Relaxed structures: P63/mmc Ti2InN(0001) on Fd-3m Ge(111)

7 cells of Ti2InN(0001) on 4 of Ge(111), with [41-50] along [10-1]; the film is strained by −1.3% and −1.3% in the plane and +1.0% along its normal. The learned potential PET-MAD placed the film on the substrate, for up to three pairs of terminations. DFT then relaxed up to 6 Å on each side of the interface, with the rest of the substrate held and the rest of the film rigid, and the same atoms of each slab alone.

The interface (56 Ge, 4 H, 14 In, 14 N and 28 Ti atoms), relaxed in r2SCAN+rVV10:
116
Lattice="8.0016 0 0 -4.0008 6.9296 0 0 0 50.4" pbc="T T F"
H 2.011 1.156 7.219
H 6.012 1.156 7.219
H 0.01 4.621 7.219
H 4.011 4.621 7.219
Ge 2.009 1.157 8.761
Ge 6.01 1.157 8.761
Ge 0.009 4.622 8.761
Ge 4.01 4.622 8.761
Ge 0.008 2.312 9.54
Ge 4.009 2.312 9.54
Ge -1.992 5.776 9.54
Ge 2.008 5.776 9.54
Ge 0.007 2.311 11.985
Ge 4.008 2.311 11.985
Ge -1.993 5.775 11.985
Ge 2.008 5.775 11.985
Ge 0.007 0.001 12.807
Ge 4.008 0.001 12.807
Ge -1.993 3.465 12.807
Ge 2.007 3.465 12.807
Ge 0 0 15.256
Ge 4.001 0 15.256
Ge -2 3.465 15.256
Ge 2 3.465 15.256
Ge 2 1.155 16.073
Ge 6.001 1.155 16.073
Ge 0 4.62 16.073
Ge 4.001 4.62 16.073
Ge 2 1.155 18.522
Ge 6.001 1.155 18.522
Ge 0 4.62 18.522
Ge 4.001 4.62 18.522
Ge 0 2.31 19.339
Ge 4.001 2.31 19.339
Ge -2 5.775 19.339
Ge 2 5.775 19.339
Ge 0 2.31 21.789
Ge 4.001 2.31 21.789
Ge -2 5.775 21.789
Ge 2 5.775 21.789
Ge 0 0 22.606
Ge 4.001 0 22.606
Ge -2 3.465 22.606
Ge 2 3.465 22.606
Ge 3.893 0.028 25.072
Ge 0.073 0.071 25.068
Ge 2.036 3.366 25.069
Ge 6.003 3.458 25.066
Ge 0.051 4.612 25.749
Ge 5.969 1.108 25.768
Ge 3.981 4.67 25.753
Ge 1.995 1.16 26.244
Ge 5.962 1.11 28.208
Ge 0.063 4.624 28.185
Ge 3.95 4.693 28.189
Ge -0.25 2.458 29.249
Ge 4.236 2.481 29.249
Ge -2.003 5.48 29.248
Ge 1.981 5.782 29.279
Ge 2.006 1.153 29.387
Ti 5.461 0.474 31.43
Ti 0.853 4.47 31.432
Ti 3.701 5.429 31.428
Ti 0.329 1.471 31.532
Ti 3.111 2.422 31.534
Ti 5.996 3.466 31.456
Ti -1.455 6.481 31.534
N 3.736 0.837 32.633
N 6.563 1.811 32.595
N 1.401 2.822 32.635
N 4.273 3.803 32.593
N -0.855 4.788 32.593
N 1.995 5.775 32.611
N -3.158 6.739 32.634
Ti 7.127 0.172 33.727
Ti 4.862 2.155 33.732
Ti -0.312 3.154 33.723
Ti 2.564 4.141 33.726
Ti -2.583 5.104 33.731
Ti 0.277 6.107 33.726
Ti 1.988 1.163 33.772
In 5.428 0.497 36.132
In 0.284 1.487 36.132
In 3.142 2.477 36.132
In -2.002 3.467 36.132
In 0.856 4.457 36.132
In 3.713 5.447 36.132
In -1.43 6.437 36.132
Ti 7.147 0.163 38.499
Ti 2.003 1.153 38.499
Ti 4.861 2.143 38.499
Ti -0.283 3.132 38.499
Ti 2.574 4.122 38.499
Ti -2.57 5.112 38.499
Ti 0.288 6.102 38.499
N 3.718 0.822 39.625
N 6.576 1.812 39.625
N 1.432 2.802 39.625
N 4.29 3.792 39.625
N -0.854 4.782 39.625
N 2.003 5.772 39.625
N -3.14 6.762 39.625
Ti 5.435 0.491 40.75
Ti 0.291 1.481 40.75
Ti 3.149 2.471 40.75
Ti -1.995 3.461 40.75
Ti 0.863 4.451 40.75
Ti 3.72 5.441 40.75
Ti -1.424 6.431 40.75
In 7.164 0.159 43.212
In 2.02 1.149 43.212
In 4.878 2.139 43.212
In -0.266 3.128 43.212
In 2.592 4.118 43.212
In -2.552 5.108 43.212
In 0.306 6.098 43.212

The strained slab of P63/mmc Ti2InN(0001) alone (14 In, 14 N and 28 Ti atoms), relaxed in r2SCAN+rVV10:
56
Lattice="8.0016 0 0 -4.0008 6.9296 0 0 0 25.6" pbc="T T F"
Ti 5.443 0.489 6.925
Ti 0.299 1.479 6.925
Ti 3.156 2.469 6.925
Ti -1.987 3.459 6.925
Ti 0.87 4.449 6.925
Ti 3.728 5.439 6.925
Ti -1.416 6.429 6.925
N 3.719 0.827 8.041
N 6.577 1.817 8.041
N 1.433 2.807 8.041
N 4.291 3.797 8.041
N -0.853 4.787 8.041
N 2.004 5.777 8.041
N -3.139 6.767 8.041
Ti 7.142 0.169 9.162
Ti 1.998 1.159 9.162
Ti 4.856 2.149 9.162
Ti -0.289 3.139 9.162
Ti 2.569 4.129 9.162
Ti -2.575 5.119 9.162
Ti 0.283 6.109 9.162
In 5.437 0.496 11.56
In 0.293 1.486 11.56
In 3.151 2.476 11.56
In -1.993 3.466 11.56
In 0.865 4.456 11.56
In 3.722 5.446 11.56
In -1.421 6.436 11.56
Ti 7.156 0.162 13.927
Ti 2.012 1.151 13.927
Ti 4.87 2.141 13.927
Ti -0.274 3.131 13.927
Ti 2.583 4.121 13.927
Ti -2.561 5.111 13.927
Ti 0.297 6.101 13.927
N 3.727 0.821 15.053
N 6.585 1.811 15.053
N 1.441 2.801 15.053
N 4.298 3.791 15.053
N -0.846 4.781 15.053
N 2.012 5.771 15.053
N -3.132 6.761 15.053
Ti 5.444 0.49 16.178
Ti 0.3 1.48 16.178
Ti 3.158 2.47 16.178
Ti -1.986 3.46 16.178
Ti 0.871 4.45 16.178
Ti 3.729 5.44 16.178
Ti -1.415 6.43 16.178
In 7.173 0.158 18.64
In 2.029 1.147 18.64
In 4.887 2.137 18.64
In -0.257 3.127 18.64
In 2.601 4.117 18.64
In -2.543 5.107 18.64
In 0.315 6.097 18.64
